Relaxed structures from a DFT study of OOH adsorbed on Ru(0001)

They can include metastable forms and reference structures, such as a clean host or a free molecule. Learned potentials proposed many of the starting structures, and made any amorphous part.

A slab (HO2Ru64), relaxed in rev-vdW-DF2 with the first 32 atoms held:
67
Lattice="10.8425 0 0 -5.4212 9.3898 0 0 0 22.5" pbc="T T F"
Ru 0 1.565 6
Ru 2.711 1.565 6
Ru 5.421 1.565 6
Ru 8.132 1.565 6
Ru -1.355 3.912 6
Ru 1.355 3.912 6
Ru 4.066 3.912 6
Ru 6.777 3.912 6
Ru -2.711 6.26 6
Ru 0 6.26 6
Ru 2.711 6.26 6
Ru 5.421 6.26 6
Ru -4.066 8.607 6
Ru -1.355 8.607 6
Ru 1.355 8.607 6
Ru 4.066 8.607 6
Ru 1.355 0.783 8.138
Ru 4.066 0.783 8.138
Ru 6.777 0.783 8.138
Ru 9.487 0.783 8.138
Ru 0 3.13 8.138
Ru 2.711 3.13 8.138
Ru 5.421 3.13 8.138
Ru 8.132 3.13 8.138
Ru -1.355 5.477 8.138
Ru 1.355 5.477 8.138
Ru 4.066 5.477 8.138
Ru 6.777 5.477 8.138
Ru -2.711 7.825 8.138
Ru 0 7.825 8.138
Ru 2.711 7.825 8.138
Ru 5.421 7.825 8.138
Ru 0.003 1.563 10.27
Ru 2.72 1.563 10.271
Ru 5.423 1.559 10.263
Ru 8.14 1.56 10.261
Ru -1.343 3.913 10.271
Ru 1.362 3.904 10.271
Ru 4.067 3.911 10.271
Ru 6.783 3.913 10.261
Ru -2.703 6.252 10.27
Ru 0.003 6.258 10.272
Ru 2.721 6.258 10.271
Ru 5.428 6.253 10.272
Ru -4.058 8.603 10.266
Ru -1.345 8.604 10.269
Ru 1.36 8.598 10.274
Ru 4.069 8.605 10.27
Ru 1.357 0.778 12.332
Ru 4.028 0.755 12.333
Ru 9.525 0.76 12.332
Ru 0.003 3.128 12.328
Ru 2.715 3.129 12.329
Ru -1.353 5.473 12.329
Ru 1.357 5.476 12.332
Ru 4.067 5.475 12.329
Ru 6.781 5.521 12.334
Ru -2.712 7.827 12.332
Ru 0.004 7.824 12.33
Ru 2.714 7.82 12.329
Ru 5.425 7.826 12.331
Ru 6.781 0.78 12.37
Ru 5.424 3.13 12.373
Ru 8.126 3.123 12.367
O 6.786 2.356 13.754
O 6.927 2.504 15.441
H 6.137 1.968 15.662

A slab (HO2Ru64), relaxed in rev-vdW-DF2 with the first 32 atoms held:
67
Lattice="10.8425 0 0 -5.4212 9.3898 0 0 0 22.5" pbc="T T F"
Ru 0 1.565 6
Ru 2.711 1.565 6
Ru 5.421 1.565 6
Ru 8.132 1.565 6
Ru -1.355 3.912 6
Ru 1.355 3.912 6
Ru 4.066 3.912 6
Ru 6.777 3.912 6
Ru -2.711 6.26 6
Ru 0 6.26 6
Ru 2.711 6.26 6
Ru 5.421 6.26 6
Ru -4.066 8.607 6
Ru -1.355 8.607 6
Ru 1.355 8.607 6
Ru 4.066 8.607 6
Ru 1.355 0.783 8.138
Ru 4.066 0.783 8.138
Ru 6.777 0.783 8.138
Ru 9.487 0.783 8.138
Ru 0 3.13 8.138
Ru 2.711 3.13 8.138
Ru 5.421 3.13 8.138
Ru 8.132 3.13 8.138
Ru -1.355 5.477 8.138
Ru 1.355 5.477 8.138
Ru 4.066 5.477 8.138
Ru 6.777 5.477 8.138
Ru -2.711 7.825 8.138
Ru 0 7.825 8.138
Ru 2.711 7.825 8.138
Ru 5.421 7.825 8.138
Ru 1.356 3.916 10.245
Ru 0.001 1.571 10.282
Ru 2.718 1.567 10.277
Ru 5.427 1.559 10.27
Ru 8.136 1.563 10.262
Ru -1.344 3.899 10.28
Ru 4.071 3.908 10.299
Ru 6.785 3.908 10.27
Ru 0.014 6.243 10.286
Ru -2.713 6.259 10.268
Ru 2.704 6.257 10.251
Ru 5.438 6.252 10.27
Ru -4.056 8.595 10.267
Ru -1.348 8.601 10.268
Ru 1.366 8.61 10.272
Ru 4.065 8.609 10.276
Ru 1.36 0.724 12.32
Ru 4.061 0.791 12.331
Ru 6.784 0.785 12.326
Ru 9.492 0.804 12.333
Ru 5.41 3.122 12.334
Ru 8.156 3.123 12.336
Ru -1.391 5.505 12.324
Ru 6.78 5.461 12.327
Ru -2.694 7.82 12.33
Ru -0.017 7.818 12.321
Ru 2.71 7.827 12.346
Ru 5.457 7.843 12.314
Ru -0.085 3.072 12.397
Ru 2.792 3.06 12.389
Ru 1.356 5.539 12.429
Ru 4.116 5.498 12.353
O 1.349 3.829 13.523
O 2.824 6.323 13.87
H 2.826 6.33 14.846

A slab (HO2Ru64), relaxed in rev-vdW-DF2 with the first 32 atoms held:
67
Lattice="10.8425 0 0 -5.4212 9.3898 0 0 0 22.5" pbc="T T F"
Ru 0 1.565 6
Ru 2.711 1.565 6
Ru 5.421 1.565 6
Ru 8.132 1.565 6
Ru -1.355 3.912 6
Ru 1.355 3.912 6
Ru 4.066 3.912 6
Ru 6.777 3.912 6
Ru -2.711 6.26 6
Ru 0 6.26 6
Ru 2.711 6.26 6
Ru 5.421 6.26 6
Ru -4.066 8.607 6
Ru -1.355 8.607 6
Ru 1.355 8.607 6
Ru 4.066 8.607 6
Ru 1.355 0.783 8.138
Ru 4.066 0.783 8.138
Ru 6.777 0.783 8.138
Ru 9.487 0.783 8.138
Ru 0 3.13 8.138
Ru 2.711 3.13 8.138
Ru 5.421 3.13 8.138
Ru 8.132 3.13 8.138
Ru -1.355 5.477 8.138
Ru 1.355 5.477 8.138
Ru 4.066 5.477 8.138
Ru 6.777 5.477 8.138
Ru -2.711 7.825 8.138
Ru 0 7.825 8.138
Ru 2.711 7.825 8.138
Ru 5.421 7.825 8.138
Ru 0.003 1.563 10.27
Ru 2.72 1.563 10.27
Ru 5.423 1.559 10.263
Ru 8.141 1.56 10.261
Ru -1.343 3.913 10.273
Ru 1.362 3.904 10.271
Ru 4.067 3.911 10.271
Ru 6.783 3.913 10.261
Ru -2.703 6.252 10.27
Ru 0.003 6.258 10.271
Ru 2.721 6.258 10.271
Ru 5.428 6.252 10.271
Ru -4.058 8.603 10.266
Ru -1.345 8.604 10.269
Ru 1.361 8.598 10.275
Ru 4.069 8.605 10.271
Ru 1.358 0.778 12.332
Ru 4.028 0.755 12.333
Ru 9.524 0.76 12.331
Ru 0.004 3.129 12.328
Ru 2.714 3.129 12.329
Ru -1.351 5.475 12.33
Ru 1.357 5.476 12.332
Ru 4.066 5.476 12.329
Ru 6.781 5.521 12.334
Ru -2.712 7.828 12.332
Ru 0.004 7.823 12.331
Ru 2.715 7.819 12.329
Ru 5.426 7.826 12.331
Ru 6.781 0.782 12.369
Ru 5.426 3.129 12.373
Ru 8.126 3.122 12.367
O 6.783 2.358 13.756
O 6.89 2.509 15.442
H 6.06 2.03 15.646
